Relaxed structures from a DFT study of one Cu atom on free-standing pristine monolayer 1H-WSe2

They can include metastable forms and reference structures, such as a clean host or a free molecule. Learned potentials proposed many of the starting structures, and made any amorphous part.

A slab (CuSe54W27, net moment 1 μB), relaxed in r2SCAN+rVV10:
82
Lattice="14.8463 8.5715 0 -14.8463 8.5715 0 0 0 17" pbc="T T F"
Se 1.648 0.952 6.169
Se -3.301 3.798 6.166
Se 0.001 3.8 6.165
Se 3.3 3.808 6.156
Se 6.603 3.813 6.156
Se -11.556 6.673 6.167
Se -8.25 6.666 6.152
Se -4.949 6.665 6.152
Se -1.65 6.66 6.156
Se 1.649 6.667 6.152
Se 4.949 6.668 6.151
Se 8.254 6.672 6.166
Se 11.563 6.676 6.204
Se -9.899 9.526 6.156
Se -6.599 9.524 6.151
Se -3.298 9.522 6.155
Se -0.003 9.524 6.156
Se 3.297 9.527 6.152
Se 6.597 9.527 6.156
Se 9.898 9.522 6.169
Se 13.196 9.503 6.204
Se -4.941 12.385 6.165
Se -1.651 12.382 6.17
Se 1.639 12.386 6.166
Se 4.941 12.385 6.156
Se 8.246 12.379 6.157
Se -0.019 15.248 6.205
W 0.014 1.906 7.842
W 3.304 1.908 7.827
W -8.251 4.763 7.82
W -4.953 4.765 7.822
W -1.65 4.759 7.828
W 1.653 4.767 7.822
W 4.95 4.765 7.82
W 8.249 4.763 7.828
W -13.19 7.632 7.843
W -9.892 7.622 7.822
W -6.599 7.619 7.817
W -3.3 7.616 7.819
W 0 7.617 7.82
W 3.298 7.62 7.817
W 6.592 7.622 7.822
W 9.888 7.631 7.842
W -8.246 10.477 7.82
W -4.95 10.47 7.822
W -1.651 10.469 7.827
W 1.648 10.472 7.823
W 4.945 10.478 7.82
W 8.242 10.479 7.827
W 11.531 10.476 7.842
W -3.294 13.32 7.842
W -0.009 13.32 7.843
W 3.296 13.335 7.829
W 13.195 7.618 7.891
Se 1.666 0.963 9.513
Se -6.604 3.815 9.489
Se -3.308 3.823 9.496
Se 0.008 3.825 9.496
Se 3.304 3.816 9.489
Se 6.596 3.809 9.488
Se -11.531 6.668 9.496
Se -8.244 6.667 9.486
Se -4.951 6.67 9.486
Se -1.65 6.668 9.487
Se 1.651 6.671 9.486
Se 4.943 6.668 9.486
Se 8.229 6.667 9.496
Se -9.89 9.526 9.489
Se -6.601 9.52 9.485
Se -3.302 9.516 9.489
Se 0.001 9.517 9.49
Se 3.299 9.521 9.486
Se 6.59 9.527 9.49
Se 9.879 9.533 9.513
Se -4.958 12.365 9.496
Se -1.652 12.36 9.513
Se 1.657 12.367 9.497
Se 4.949 12.381 9.489
Se -1.65 1.026 9.555
Se 11.481 6.629 9.555
Se 0.062 15.202 9.556
Cu 13.194 7.619 10.849

A slab (CuSe54W27, net moment 1 μB), relaxed in r2SCAN+rVV10:
82
Lattice="14.8463 8.5715 0 -14.8463 8.5715 0 0 0 17" pbc="T T F"
Se -6.604 3.813 6.031
Se -3.303 3.811 6.032
Se 3.301 3.811 6.032
Se 6.602 3.813 6.032
Se -8.256 6.671 6.035
Se -4.953 6.668 6.03
Se -1.651 6.659 6.035
Se 1.648 6.659 6.035
Se 4.95 6.668 6.03
Se 8.254 6.671 6.036
Se -9.896 9.526 6.032
Se -6.597 9.526 6.03
Se -3.3 9.521 6.03
Se -0.001 9.518 6.031
Se 3.298 9.521 6.03
Se 6.595 9.525 6.03
Se 9.893 9.525 6.032
Se -4.943 12.386 6.036
Se -1.651 12.378 6.032
Se 1.649 12.378 6.032
Se 4.941 12.385 6.035
Se -1.645 0.949 6.059
Se 1.643 0.949 6.059
Se -0.001 3.796 6.05
Se -11.561 6.674 6.05
Se 11.558 6.674 6.051
Se -0.001 15.245 6.059
W -3.315 1.913 7.694
W -0.001 1.902 7.733
W 3.312 1.913 7.694
W -8.253 4.764 7.699
W -4.954 4.766 7.697
W -1.654 4.757 7.706
W 1.652 4.757 7.706
W 4.952 4.766 7.697
W 8.251 4.764 7.699
W -13.201 7.621 7.733
W -9.901 7.625 7.706
W -6.6 7.621 7.697
W -3.302 7.617 7.697
W -0.001 7.615 7.699
W 3.299 7.617 7.697
W 6.598 7.621 7.697
W 9.899 7.625 7.707
W 13.198 7.621 7.733
W -8.244 10.479 7.697
W -4.948 10.476 7.697
W -1.652 10.471 7.697
W 1.649 10.471 7.697
W 4.945 10.476 7.697
W 8.241 10.478 7.697
W -3.294 13.333 7.706
W -0.001 13.317 7.694
W 3.292 13.333 7.706
Se -1.66 0.958 9.411
Se 1.658 0.958 9.411
Se -6.604 3.812 9.363
Se -3.311 3.814 9.368
Se -0.001 3.819 9.383
Se 3.309 3.814 9.368
Se 6.602 3.812 9.363
Se -11.54 6.662 9.383
Se -8.248 6.669 9.365
Se -4.952 6.669 9.364
Se -1.653 6.667 9.365
Se 1.651 6.667 9.365
Se 4.95 6.669 9.364
Se 8.246 6.669 9.366
Se 11.538 6.662 9.383
Se -9.889 9.531 9.368
Se -6.596 9.525 9.364
Se -3.301 9.521 9.363
Se -0.001 9.519 9.363
Se 3.299 9.521 9.363
Se 6.594 9.525 9.364
Se 9.887 9.531 9.369
Se -4.949 12.379 9.366
Se -1.649 12.369 9.368
Se 1.647 12.369 9.368
Se 4.946 12.379 9.365
Se -0.001 15.227 9.411
Cu -0.001 0 10.97

A slab (CuSe54W27, net moment 1 μB), relaxed in r2SCAN+rVV10:
82
Lattice="14.8463 8.5715 0 -14.8463 8.5715 0 0 0 17" pbc="T T F"
Se 1.646 0.951 6.205
Se -3.321 3.801 6.155
Se -0.02 3.797 6.17
Se 3.278 3.777 6.205
Se 6.576 3.797 6.17
Se 1.627 6.644 6.165
Se 4.929 6.644 6.165
Se -8.28 6.66 6.165
Se -4.978 6.66 6.155
Se -1.674 6.654 6.155
Se 8.23 6.654 6.155
Se 11.534 6.66 6.155
Se -9.937 9.523 6.205
Se -6.629 9.519 6.165
Se -3.323 9.513 6.151
Se -0.021 9.51 6.151
Se 3.278 9.503 6.155
Se 6.577 9.51 6.151
Se 9.878 9.513 6.151
Se 13.185 9.519 6.165
Se -4.97 12.373 6.155
Se -1.669 12.371 6.151
Se 1.631 12.368 6.155
Se 4.925 12.368 6.155
Se 8.225 12.371 6.151
Se -0.011 15.231 6.165
Se 3.278 15.228 6.17
W -0.029 1.906 7.843
W -4.973 4.752 7.818
W -1.677 4.754 7.827
W 1.614 4.75 7.843
W 4.942 4.75 7.843
W 8.233 4.754 7.827
W -9.926 7.595 7.843
W -6.623 7.61 7.828
W -3.324 7.61 7.818
W -0.026 7.61 7.821
W 3.278 7.603 7.828
W 6.582 7.61 7.821
W 9.88 7.61 7.818
W 13.179 7.61 7.828
W -8.262 10.477 7.843
W -4.965 10.468 7.821
W -1.671 10.465 7.816
W 1.628 10.461 7.818
W 4.928 10.461 7.818
W 8.227 10.465 7.816
W 11.521 10.468 7.821
W -3.317 13.323 7.819
W -0.021 13.316 7.821
W 3.278 13.315 7.827
W 6.577 13.316 7.821
W 1.636 16.166 7.843
W 3.278 1.893 7.892
Se -3.329 3.801 9.488
Se -0.04 3.809 9.513
Se 6.596 3.809 9.513
Se -8.261 6.64 9.496
Se -4.97 6.655 9.487
Se -1.678 6.661 9.488
Se 1.619 6.67 9.496
Se 4.937 6.67 9.496
Se 8.234 6.661 9.488
Se 11.526 6.655 9.487
Se -6.602 9.513 9.496
Se -3.317 9.513 9.485
Se -0.024 9.515 9.485
Se 3.278 9.512 9.487
Se 6.58 9.515 9.485
Se 9.873 9.513 9.485
Se 13.158 9.513 9.496
Se -4.961 12.372 9.488
Se -1.672 12.366 9.485
Se 1.627 12.36 9.488
Se 4.93 12.36 9.488
Se 8.228 12.366 9.485
Se -0.029 15.211 9.496
Se 3.278 15.205 9.513
Se 1.564 0.904 9.556
Se 3.278 3.872 9.557
Se -9.855 9.476 9.557
Cu 3.277 1.893 10.849
